Relaxed point defects in ScAl3N4 (Amm2)

Each is one defect in a periodic cell, named by the atoms that it adds and removes. Nearby atoms may have rearranged, and its site needn't be the most stable one. Unless it was free, the lattice is the bulk crystal's, which may come from another functional.

Si in place of one N atom (Al27N35Sc9Si, charge +2, atomic moments summing to 0.5 μB), loosely relaxed in r2SCAN:
72
Lattice="9.5208 0 0 3.1736 0 -9.0103 0 9.5795 -4.5052" pbc="T T T"
Sc 6.296 9.563 -13.446
Al 11.107 4.787 -11.259
Al 7.934 7.981 -11.264
Al 4.831 7.913 -11.246
Al 11.037 7.929 -11.239
N 9.488 4.73 -10.263
N 6.367 4.719 -10.249
N 3.199 4.757 -10.234
N 6.356 8.075 -10.19
N 9.511 8.085 -10.187
N 3.176 8.194 -10.228
Al 6.391 3.244 -9.087
Al 3.179 3.27 -9.053
Al 9.483 3.257 -9.092
Sc 3.188 6.42 -9.016
Sc 6.348 6.366 -8.999
Sc 9.51 6.372 -9.005
Sc 9.577 0.014 -8.941
Al 3.184 9.5 -8.617
N 4.825 3.338 -7.987
N 11.052 3.348 -7.995
N 7.937 3.22 -7.901
N 7.936 0.005 -7.772
N 11.128 6.422 -7.763
N 4.749 6.433 -7.735
N 7.931 6.409 -7.748
N 1.524 9.549 -7.743
N 4.835 9.534 -7.743
N 4.589 0.08 -7.561
N 11.283 0.091 -7.558
Al 4.985 1.873 -6.853
Al 10.896 1.887 -6.854
Al 7.937 1.615 -6.778
Al 1.596 4.847 -6.744
Al 4.761 4.847 -6.739
Al 7.937 4.824 -6.745
Al 1.564 7.932 -6.688
Al 4.794 7.948 -6.653
Al 7.925 7.981 -6.747
Si 3.176 0.458 -6.354
N 6.407 1.533 -5.699
N 9.471 1.542 -5.701
N 3.177 4.806 -5.676
N 6.353 4.898 -5.687
N 9.526 4.905 -5.688
N 9.5 7.899 -5.651
N 3.162 7.891 -5.628
N 6.383 7.923 -5.614
Sc 3.183 2.898 -4.696
Al 6.351 0.011 -4.504
Al 9.517 0.021 -4.506
Sc 6.343 3.215 -4.489
Sc 9.529 3.224 -4.491
Al 3.184 6.325 -4.512
Al 6.35 6.385 -4.503
Al 9.51 6.39 -4.503
N 7.938 0.02 -3.363
N 1.588 6.391 -3.379
N 4.763 6.385 -3.386
N 7.934 6.406 -3.359
N 4.709 3.124 -3.296
N 1.654 3.162 -3.312
N 7.936 3.214 -3.239
Al 7.926 1.64 -2.253
Al 1.621 4.748 -2.293
Al 4.736 4.753 -2.321
Al 1.595 1.65 -2.23
Al 4.772 1.606 -2.202
N 9.521 1.746 -1.182
N 3.169 1.651 -1.131
N 6.367 1.678 -1.14
Sc 9.521 0.052 -0.102

Ni in place of one Al atom (Al26N36NiSc9, charge -1, atomic moments summing to 1.8 μB), loosely relaxed in r2SCAN:
72
Lattice="9.5208 0 0 3.1736 0 -9.0103 0 9.5795 -4.5052" pbc="T T T"
Sc 3.181 9.574 -13.506
N 4.754 9.496 -12.271
N 7.945 9.572 -12.267
N 11.1 9.571 -12.268
Al 7.933 8 -11.256
Al 11.11 8 -11.257
Al 4.759 7.971 -11.249
N 3.167 4.705 -10.228
N 6.359 4.711 -10.218
N 9.523 4.698 -10.198
N 3.169 8.051 -10.184
N 6.351 8.053 -10.186
N 9.522 8.071 -10.194
Sc 6.336 0.002 -8.991
Al 3.183 3.214 -9.028
Al 6.34 3.216 -9.025
Al 9.522 3.193 -9.023
Sc 3.175 6.37 -9.007
Sc 6.347 6.375 -9.003
Sc 9.524 6.385 -9.014
Al 3.164 9.573 -9.02
Al 6.354 9.574 -9.02
Al 9.521 9.575 -9.017
N 7.937 3.191 -7.875
N 11.107 3.191 -7.876
N 4.761 3.349 -7.943
N 1.577 9.563 -7.858
N 7.943 9.566 -7.858
N 4.759 6.434 -7.757
N 7.943 6.38 -7.755
N 11.106 6.381 -7.753
Ni 4.762 1.614 -6.759
Al 4.762 4.837 -6.767
Al 4.757 7.99 -6.75
Al 7.94 1.566 -6.744
Al 11.104 1.566 -6.745
Al 1.59 4.804 -6.745
Al 7.934 4.803 -6.747
Al 1.586 7.959 -6.742
Al 7.94 7.958 -6.747
N 9.523 1.492 -5.692
N 3.177 4.894 -5.697
N 6.349 4.894 -5.698
N 9.522 4.869 -5.687
N 3.175 7.898 -5.685
N 6.35 7.894 -5.694
N 9.521 7.878 -5.684
N 3.081 1.484 -5.637
N 6.442 1.485 -5.638
Sc 3.194 3.172 -4.54
Sc 6.332 3.171 -4.541
Sc 9.524 3.172 -4.509
Al 3.173 6.386 -4.519
Al 6.348 6.387 -4.525
Al 9.522 6.377 -4.513
Sc 6.348 9.577 -4.518
N 4.759 0.01 -3.369
N 1.588 6.363 -3.376
N 4.765 6.39 -3.375
N 7.93 6.389 -3.375
N 1.597 3.182 -3.262
N 7.928 3.191 -3.263
N 4.764 3.191 -3.25
Al 1.593 4.758 -2.261
Al 4.765 4.769 -2.261
Al 7.926 4.768 -2.264
Al 1.592 1.612 -2.248
Al 4.755 1.622 -2.247
Al 7.936 1.616 -2.25
N 3.172 1.695 -1.174
N 6.348 1.693 -1.185
N 9.526 1.695 -1.181

Ni in place of one Al atom (Al26N36NiSc9, charge +1, atomic moments summing to 1.7 μB), loosely relaxed in r2SCAN:
72
Lattice="9.5208 0 0 3.1736 0 -9.0103 0 9.5795 -4.5052" pbc="T T T"
N 7.948 9.57 -12.271
N 11.099 9.574 -12.274
N 4.759 9.576 -12.136
Al 7.943 7.988 -11.257
Al 11.101 7.993 -11.259
Al 4.761 7.941 -11.187
N 3.176 4.689 -10.214
N 6.351 4.692 -10.204
N 9.52 4.701 -10.208
N 3.162 8.046 -10.182
N 6.36 8.043 -10.181
N 9.523 8.079 -10.197
Sc 3.174 0.02 -8.983
Sc 6.35 0.017 -8.978
Al 3.156 3.197 -9.03
Al 6.367 3.196 -9.026
Al 9.519 3.202 -9.039
Sc 3.164 6.357 -8.999
Sc 6.358 6.359 -8.99
Sc 9.525 6.387 -9.016
Al 3.174 9.536 -9.017
Al 6.348 9.534 -9.014
N 4.759 3.244 -7.883
N 7.941 3.2 -7.879
N 11.101 3.204 -7.881
N 4.755 6.396 -7.749
N 7.949 6.39 -7.747
N 11.104 6.398 -7.744
Al 7.973 1.583 -6.797
Al 11.069 1.586 -6.8
Ni 4.762 1.559 -6.729
Al 1.582 4.82 -6.743
Al 4.761 4.831 -6.731
Al 7.943 4.814 -6.743
Al 1.587 7.979 -6.747
Al 4.755 7.97 -6.746
Al 7.939 7.97 -6.748
N 3.152 1.461 -5.748
N 6.371 1.458 -5.744
N 9.522 1.514 -5.699
N 3.172 4.892 -5.68
N 6.352 4.878 -5.682
N 9.524 4.893 -5.68
N 3.169 7.922 -5.669
N 6.347 7.885 -5.7
N 9.526 7.924 -5.671
Al 9.522 0.002 -4.527
Sc 3.176 3.187 -4.539
Sc 6.348 3.178 -4.534
Sc 9.523 3.203 -4.509
Al 3.177 6.396 -4.509
Al 6.351 6.385 -4.515
Al 9.514 6.398 -4.512
Sc 6.348 9.57 -4.535
N 1.589 0.011 -3.381
N 4.758 0.004 -3.384
N 7.935 0.007 -3.38
N 1.587 6.404 -3.367
N 4.762 6.388 -3.373
N 7.933 6.391 -3.37
N 1.606 3.19 -3.27
N 4.757 3.186 -3.283
N 7.923 3.189 -3.271
Al 1.593 1.616 -2.254
Al 4.759 1.618 -2.252
Al 7.93 1.616 -2.253
Al 1.594 4.763 -2.253
Al 4.764 4.769 -2.264
Al 7.926 4.771 -2.263
N 3.174 1.678 -1.174
N 6.345 1.691 -1.193
N 9.523 1.682 -1.183

Ni in place of one Al atom (Al26N36NiSc9, charge +3), loosely relaxed in r2SCAN:
72
Lattice="9.5208 0 0 3.1736 0 -9.0103 0 9.5795 -4.5052" pbc="T T T"
Sc 6.394 9.554 -13.494
N 7.995 9.561 -12.258
N 4.81 9.417 -12.208
Al 4.768 7.881 -11.171
Al 7.94 7.981 -11.228
Al 11.092 8.017 -11.223
N 3.137 4.67 -10.283
N 6.31 4.66 -10.195
N 9.46 4.701 -10.23
N 9.525 8.089 -10.171
N 6.358 8.016 -10.137
N 3.162 8.066 -10.132
Al 3.011 3.217 -9.15
Al 6.381 3.184 -9.057
Al 9.425 3.224 -9.076
Sc 3.233 0.02 -8.975
Sc 3.143 6.288 -9.021
Sc 6.346 6.328 -8.976
Sc 9.498 6.38 -9.015
Al 9.531 9.565 -8.998
Al 6.399 9.465 -8.913
Al 3.191 9.204 -8.704
N 11.033 3.249 -7.92
N 4.608 3.391 -7.893
N 7.883 3.179 -7.848
N 4.717 6.432 -7.756
N 7.97 9.55 -7.821
N 1.593 9.572 -7.834
N 4.777 9.565 -7.808
N 11.154 0.036 -7.726
N 7.936 6.371 -7.734
N 11.098 6.385 -7.748
Al 10.799 1.644 -7.012
N 4.239 2.575 -6.885
Al 7.978 1.555 -6.769
Al 7.906 4.813 -6.72
Al 11.05 4.841 -6.715
Al 1.565 7.914 -6.68
Al 4.765 7.934 -6.675
Al 7.957 7.933 -6.716
Ni 5.098 1.18 -6.579
Al 4.711 4.992 -6.628
N 9.575 1.523 -5.67
N 6.309 4.884 -5.667
N 9.483 4.883 -5.658
N 3.165 7.869 -5.651
N 6.353 7.86 -5.677
N 6.553 1.378 -5.561
N 3.118 4.873 -5.625
N 9.518 7.902 -5.63
Sc 3.197 3.072 -4.674
Sc 6.314 3.164 -4.534
Sc 9.501 3.21 -4.472
Al 6.333 6.387 -4.471
Al 9.492 6.386 -4.472
Sc 6.381 9.538 -4.541
Al 3.137 6.379 -4.445
N 4.737 6.384 -3.351
N 1.661 3.144 -3.335
N 4.675 3.165 -3.32
N 7.877 3.181 -3.26
N 1.557 6.349 -3.333
N 7.91 6.417 -3.341
Al 7.908 1.602 -2.254
Al 1.59 4.716 -2.288
Al 4.703 4.759 -2.286
Al 7.869 4.781 -2.286
Al 1.591 1.625 -2.241
Al 4.729 1.63 -2.23
N 6.315 1.686 -1.178
N 9.511 1.685 -1.184
N 3.144 1.671 -1.144

Ni in place of one Al atom (Al26N36NiSc9, charge -3), loosely relaxed in r2SCAN:
72
Lattice="9.5208 0 0 3.1736 0 -9.0103 0 9.5795 -4.5052" pbc="T T T"
N 4.737 9.45 -12.248
N 7.959 9.548 -12.249
N 11.076 9.551 -12.25
Al 4.746 7.968 -11.22
Al 7.919 7.991 -11.24
Al 11.106 7.994 -11.241
N 3.143 4.703 -10.244
N 6.36 4.706 -10.228
N 9.518 4.702 -10.203
N 6.347 8.013 -10.154
N 9.513 8.057 -10.179
N 3.152 8.013 -10.149
Sc 9.516 0.003 -9.01
Al 3.189 3.191 -9.023
Al 6.312 3.184 -9.007
Al 9.515 3.197 -9.021
Sc 3.172 6.332 -8.976
Sc 6.326 6.336 -8.97
Sc 9.518 6.378 -9.002
Al 3.16 9.565 -9.012
Al 6.342 9.56 -9.011
Al 9.515 9.577 -9.016
Sc 3.199 0.06 -8.942
Sc 6.299 0.08 -8.915
N 4.745 3.448 -8.038
N 7.943 3.207 -7.879
N 11.09 3.204 -7.879
N 4.754 9.575 -7.852
N 1.562 9.549 -7.843
N 7.94 9.551 -7.844
N 4.745 6.439 -7.717
N 7.942 6.392 -7.742
N 11.09 6.396 -7.73
Ni 4.8 1.723 -6.85
Al 7.9 1.556 -6.744
Al 11.127 1.555 -6.737
Al 1.582 4.804 -6.739
Al 4.75 4.794 -6.748
Al 7.931 4.805 -6.745
Al 1.574 7.975 -6.703
Al 4.735 7.995 -6.719
Al 7.942 7.968 -6.723
N 9.514 1.481 -5.704
N 3.153 4.922 -5.692
N 6.358 4.918 -5.705
N 9.514 4.883 -5.68
N 6.343 7.898 -5.681
N 3.03 1.446 -5.595
N 6.482 1.434 -5.597
N 3.162 7.932 -5.647
N 9.508 7.9 -5.65
Sc 3.232 3.148 -4.593
Sc 6.28 3.141 -4.606
Sc 9.514 3.162 -4.525
Al 3.155 6.404 -4.508
Al 6.341 6.388 -4.523
Al 9.519 6.391 -4.499
N 1.577 6.354 -3.36
N 4.759 6.388 -3.374
N 7.919 6.387 -3.371
N 1.598 3.186 -3.291
N 7.903 3.189 -3.29
N 4.765 3.19 -3.242
Al 1.586 1.624 -2.267
Al 4.747 1.623 -2.252
Al 7.929 1.622 -2.266
Al 1.586 4.738 -2.264
Al 4.755 4.76 -2.265
Al 7.917 4.753 -2.28
N 3.165 1.707 -1.21
N 6.345 1.697 -1.185
N 9.516 1.713 -1.221

Ni in place of one Al atom (Al26N36NiSc9, charge -2, atomic moments summing to 1 μB), loosely relaxed in r2SCAN:
72
Lattice="9.5208 0 0 3.1736 0 -9.0103 0 9.5795 -4.5052" pbc="T T T"
N 4.756 9.496 -12.262
N 7.96 9.556 -12.267
N 11.089 9.559 -12.268
Al 7.933 7.996 -11.253
Al 11.111 7.998 -11.255
Al 4.759 7.985 -11.247
N 3.158 4.711 -10.244
N 6.363 4.717 -10.229
N 9.524 4.701 -10.205
N 3.166 8.037 -10.175
N 6.355 8.036 -10.176
N 9.522 8.064 -10.188
Sc 3.201 0.03 -8.967
Sc 6.319 0.033 -8.955
Al 3.191 3.21 -9.037
Al 6.329 3.21 -9.033
Al 9.522 3.193 -9.031
Sc 3.178 6.356 -8.999
Sc 6.341 6.36 -8.992
Sc 9.526 6.38 -9.013
Al 3.152 9.566 -9.017
Al 6.367 9.563 -9.017
Al 9.523 9.575 -9.017
N 4.757 3.37 -8.003
N 7.94 3.19 -7.886
N 11.102 3.194 -7.886
N 7.949 6.383 -7.754
N 1.571 9.558 -7.845
N 7.95 9.557 -7.847
N 4.756 6.422 -7.742
N 11.102 6.389 -7.747
Al 4.758 4.792 -6.764
Al 7.936 4.799 -6.753
Al 7.95 1.553 -6.748
Al 11.099 1.558 -6.748
Al 1.589 4.802 -6.748
Al 1.585 7.965 -6.724
Al 4.75 7.984 -6.743
Al 7.948 7.959 -6.737
Ni 4.761 1.744 -6.639
N 9.524 1.484 -5.696
N 3.165 4.911 -5.702
N 6.358 4.903 -5.711
N 9.521 4.875 -5.691
N 3.175 7.916 -5.671
N 6.351 7.89 -5.697
N 9.52 7.892 -5.667
N 3.015 1.459 -5.62
N 6.511 1.45 -5.622
Sc 3.227 3.163 -4.578
Sc 6.298 3.155 -4.584
Sc 9.524 3.168 -4.517
Al 3.168 6.393 -4.52
Al 6.348 6.382 -4.532
Al 9.525 6.383 -4.512
Sc 6.351 9.575 -4.523
N 4.76 0.002 -3.368
N 1.587 6.365 -3.374
N 4.767 6.39 -3.38
N 7.927 6.39 -3.379
N 1.604 3.185 -3.278
N 7.918 3.189 -3.282
N 4.767 3.189 -3.241
Al 1.591 1.624 -2.254
Al 4.754 1.622 -2.251
Al 7.938 1.623 -2.259
Al 1.593 4.752 -2.271
Al 4.765 4.765 -2.269
Al 7.924 4.76 -2.281
N 3.172 1.698 -1.188
N 6.35 1.691 -1.19
N 9.523 1.703 -1.197

Ni in place of one Al atom (Al26N36NiSc9, atomic moments summing to 2.6 μB), loosely relaxed in r2SCAN:
72
Lattice="9.5208 0 0 3.1736 0 -9.0103 0 9.5795 -4.5052" pbc="T T T"
N 4.778 9.578 -12.281
Al 4.784 8.005 -11.276
Al 7.938 8.002 -11.259
Al 11.093 8.005 -11.275
N 3.178 4.709 -10.192
N 6.353 4.701 -10.2
N 9.521 4.702 -10.2
N 3.178 8.061 -10.245
N 6.351 8.075 -10.197
N 9.525 8.077 -10.197
Al 3.174 3.203 -9.017
Al 6.353 3.197 -9.026
Al 9.521 3.201 -9.024
Sc 3.176 6.403 -9.014
Sc 6.351 6.384 -9.014
Sc 9.526 6.386 -9.014
Ni 3.177 9.578 -9.043
Al 6.354 9.578 -9.024
N 4.767 3.194 -7.88
N 7.936 3.192 -7.876
N 11.104 3.197 -7.876
N 7.938 -0.001 -7.763
N 11.101 -0.001 -7.774
N 4.762 6.379 -7.76
N 7.939 6.384 -7.761
N 11.113 6.383 -7.757
Al 4.783 1.572 -6.772
Al 7.937 1.576 -6.755
Al 11.092 1.573 -6.771
Al 1.591 4.805 -6.751
Al 4.761 4.801 -6.754
Al 7.937 4.806 -6.753
Al 4.765 7.951 -6.751
Al 7.937 7.959 -6.753
Al 1.588 7.955 -6.745
N 3.178 1.516 -5.742
N 6.352 1.501 -5.695
N 9.525 1.501 -5.694
N 3.178 4.866 -5.685
N 6.35 4.875 -5.693
N 9.524 4.879 -5.69
N 3.179 7.878 -5.694
N 6.353 7.882 -5.69
N 9.52 7.887 -5.686
Al 9.52 0 -4.518
Sc 3.174 3.172 -4.508
Sc 6.352 3.19 -4.509
Sc 9.524 3.191 -4.509
Al 3.179 6.377 -4.519
Al 6.35 6.378 -4.52
Al 9.522 6.382 -4.516
Sc 3.185 9.575 -4.526
Sc 6.345 9.577 -4.523
N 7.937 0.002 -3.361
N 1.592 6.384 -3.374
N 4.764 6.39 -3.372
N 7.933 6.384 -3.372
N 1.541 0.001 -3.324
N 4.812 -0.001 -3.327
N 1.589 3.196 -3.25
N 4.763 3.196 -3.257
N 7.939 3.198 -3.252
Al 4.762 4.775 -2.254
Al 1.587 1.624 -2.238
Al 4.764 1.625 -2.245
Al 7.937 1.622 -2.244
Al 1.59 4.775 -2.248
Al 7.937 4.774 -2.245
N 3.178 1.694 -1.186
N 6.351 1.696 -1.182
N 9.52 1.698 -1.176
Sc 0.004 0.001 -0.006

Ni in place of one Al atom (Al26N36NiSc9, charge +2, atomic moments summing to 0.9 μB), loosely relaxed in r2SCAN:
72
Lattice="9.5208 0 0 3.1736 0 -9.0103 0 9.5795 -4.5052" pbc="T T T"
N 7.938 9.57 -12.276
N 11.121 9.577 -12.28
Al 7.946 7.984 -11.263
Al 11.104 7.989 -11.265
Al 4.762 7.917 -11.175
N 3.176 4.68 -10.212
N 6.345 4.686 -10.199
N 9.52 4.701 -10.203
N 3.165 8.046 -10.185
N 6.361 8.041 -10.186
N 9.526 8.083 -10.209
Sc 3.19 0.02 -8.995
Sc 6.349 0.012 -8.989
Al 3.139 3.191 -9.039
Al 6.376 3.191 -9.035
Al 9.518 3.204 -9.039
Sc 3.161 6.352 -9.001
Sc 6.359 6.355 -8.989
Sc 9.525 6.394 -9.02
Al 3.188 9.514 -9.002
Al 6.335 9.509 -8.999
Al 9.521 9.578 -9.043
N 4.752 3.228 -7.863
N 7.933 3.201 -7.874
N 11.104 3.206 -7.877
N 4.753 6.39 -7.75
N 7.948 6.391 -7.749
N 11.105 6.4 -7.748
N 4.765 0.018 -7.58
Ni 4.765 1.569 -6.75
Al 7.973 1.584 -6.822
Al 11.073 1.59 -6.823
Al 1.589 7.978 -6.755
Al 7.936 7.97 -6.753
Al 1.58 4.828 -6.74
Al 4.757 4.844 -6.713
Al 7.941 4.821 -6.74
Al 4.757 7.964 -6.741
N 6.316 1.448 -5.743
N 3.21 1.46 -5.747
N 9.524 1.521 -5.708
N 3.168 4.893 -5.672
N 6.35 4.876 -5.675
N 9.522 4.897 -5.678
N 3.167 7.924 -5.67
N 6.348 7.887 -5.702
N 9.527 7.936 -5.679
Sc 3.184 3.195 -4.528
Sc 6.339 3.184 -4.523
Sc 9.522 3.211 -4.507
Al 3.176 6.4 -4.506
Al 6.351 6.39 -4.513
Al 9.512 6.405 -4.515
Sc 6.354 9.566 -4.534
N 1.591 0.02 -3.395
N 4.759 0 -3.376
N 7.932 0.017 -3.393
N 1.586 6.407 -3.367
N 4.761 6.385 -3.372
N 7.935 6.389 -3.372
N 1.609 3.191 -3.271
N 4.757 3.191 -3.269
N 7.917 3.19 -3.272
Al 1.594 1.615 -2.261
Al 7.923 1.616 -2.255
Al 1.591 4.764 -2.252
Al 4.765 4.776 -2.255
Al 7.923 4.774 -2.261
Al 4.761 1.615 -2.245
N 3.171 1.673 -1.173
N 6.344 1.689 -1.187
N 9.52 1.677 -1.191
